Relaxed crystal structures

PdPb (Pnma), relaxed in r2SCAN:
{"group": "Pnma", "cell": {"a": 6.5, "b": 4.024, "c": 6.513}, "sites": [["Pd", "4c", 0.0107, 0.25, 0.1844], ["Pb", "4c", 0.1942, 0.25, 0.5976]]}

Ba2Pd2Au (Cmce), relaxed in r2SCAN:
{"group": "Cmce", "cell": {"a": 5.801, "b": 10.607, "c": 8.608}, "sites": [["Ba", "8f", 0, 0.1558, 0.4046], ["Au", "4a", 0, 0, 0], ["Pd", "8e", 0.25, 0.4087, 0.25]]}

PdHgTl2 (P42/mnm), relaxed in r2SCAN:
{"group": "P4_2/mnm", "cell": {"a": 7.271, "c": 7.639}, "sites": [["Pd", "4f", 0.3511, 0.3511, 0], ["Hg", "4c", 0, 0.5, 0], ["Tl", "8j", 0.1617, 0.1617, 0.2602]]}

Ac2PdHg (Fm-3m), relaxed in r2SCAN:
{"group": "Fm-3m", "cell": {"a": 7.843}, "sites": [["Ac", "8c", 0.25, 0.25, 0.25], ["Pd", "4a", 0, 0, 0], ["Hg", "4b", 0.5, 0.5, 0.5]]}

AcPd (Pm-3m), relaxed in r2SCAN:
{"group": "Pm-3m", "cell": {"a": 3.798}, "sites": [["Ac", "1a", 0, 0, 0], ["Pd", "1b", 0.5, 0.5, 0.5]]}

Ac3Pd4 (R-3), relaxed in r2SCAN:
{"group": "R-3", "cell": {"a": 14.416, "c": 6.014}, "sites": [["Ac", "18f", 0.0405, 0.2075, 0.2404], ["Pd", "18f", 0.2812, 0.2229, 0.277], ["Pd", "3b", 0, 0, 0.5], ["Pd", "3a", 0, 0, 0]]}

Ac2PdHg (Amm2), relaxed in r2SCAN:
{"group": "Amm2", "cell": {"a": 4.901, "b": 4.24, "c": 11.999}, "sites": [["Ac", "2a", 0, 0, 0.138], ["Pd", "2a", 0, 0, 0.4169], ["Ac", "2b", 0.5, 0, 0.866], ["Hg", "2b", 0.5, 0, 0.582]]}

PdAuTlPb (P3m1), relaxed in PBEsol:
{"group": "P3m1", "cell": {"a": 4.387, "c": 5.434}, "sites": [["Pd", "1a", 0, 0, 0], ["Au", "1a", 0, 0, 0.4976], ["Tl", "1b", "1/3", "2/3", 0.2336], ["Pb", "1c", "2/3", "1/3", 0.7685]]}

Ra2Pd2Au (Cmce), relaxed in PBEsol:
{"group": "Cmce", "cell": {"a": 5.79, "b": 10.839, "c": 8.499}, "sites": [["Ra", "8f", 0, 0.1559, 0.4063], ["Au", "4a", 0, 0, 0], ["Pd", "8e", 0.25, 0.4106, 0.25]]}

Ba2Pd2Au (Cmce), relaxed in PBEsol:
{"group": "Cmce", "cell": {"a": 5.688, "b": 10.479, "c": 8.493}, "sites": [["Ba", "8f", 0, 0.1554, 0.4049], ["Au", "4a", 0, 0, 0], ["Pd", "8e", 0.25, 0.4077, 0.25]]}

Ra2Pd2Au (Cmce), relaxed in r2SCAN:
{"group": "Cmce", "cell": {"a": 5.93, "b": 10.995, "c": 8.608}, "sites": [["Ra", "8f", 0, 0.156, 0.4065], ["Au", "4a", 0, 0, 0], ["Pd", "8e", 0.25, 0.4119, 0.25]]}

Ra2Pd2Au (Cmcm), relaxed in r2SCAN:
{"group": "Cmcm", "cell": {"a": 4.598, "b": 28.42, "c": 4.659}, "sites": [["Ra", "4c", 0, 0.4323, 0.25], ["Ra", "4c", 0, 0.7023, 0.25], ["Pd", "4c", 0, 0.0227, 0.25], ["Au", "4c", 0, 0.117, 0.25], ["Pd", "4c", 0, 0.8286, 0.25]]}

Ra2Pd2Au (Cmcm), relaxed in r2SCAN:
{"group": "Cmcm", "cell": {"a": 4.624, "b": 27.87, "c": 4.738}, "sites": [["Ra", "4c", 0, 0.4333, 0.25], ["Ra", "4c", 0, 0.6993, 0.25], ["Pd", "4c", 0, 0.0226, 0.25], ["Pd", "4c", 0, 0.1173, 0.25], ["Au", "4c", 0, 0.8304, 0.25]]}

Ba2Pd2Au (Cmcm), relaxed in r2SCAN:
{"group": "Cmcm", "cell": {"a": 4.496, "b": 27.385, "c": 4.689}, "sites": [["Ba", "4c", 0, 0.433, 0.25], ["Ba", "4c", 0, 0.6997, 0.25], ["Pd", "4c", 0, 0.0228, 0.25], ["Pd", "4c", 0, 0.1184, 0.25], ["Au", "4c", 0, 0.8282, 0.25]]}

Ra2Pd2Au (Cmmm), relaxed in r2SCAN:
{"group": "Cmmm", "cell": {"a": 4.483, "b": 14.825, "c": 4.401}, "sites": [["Ra", "4i", 0, 0.1289, 0], ["Pd", "4j", 0, 0.3082, 0.5], ["Au", "2c", 0.5, 0, 0.5]]}
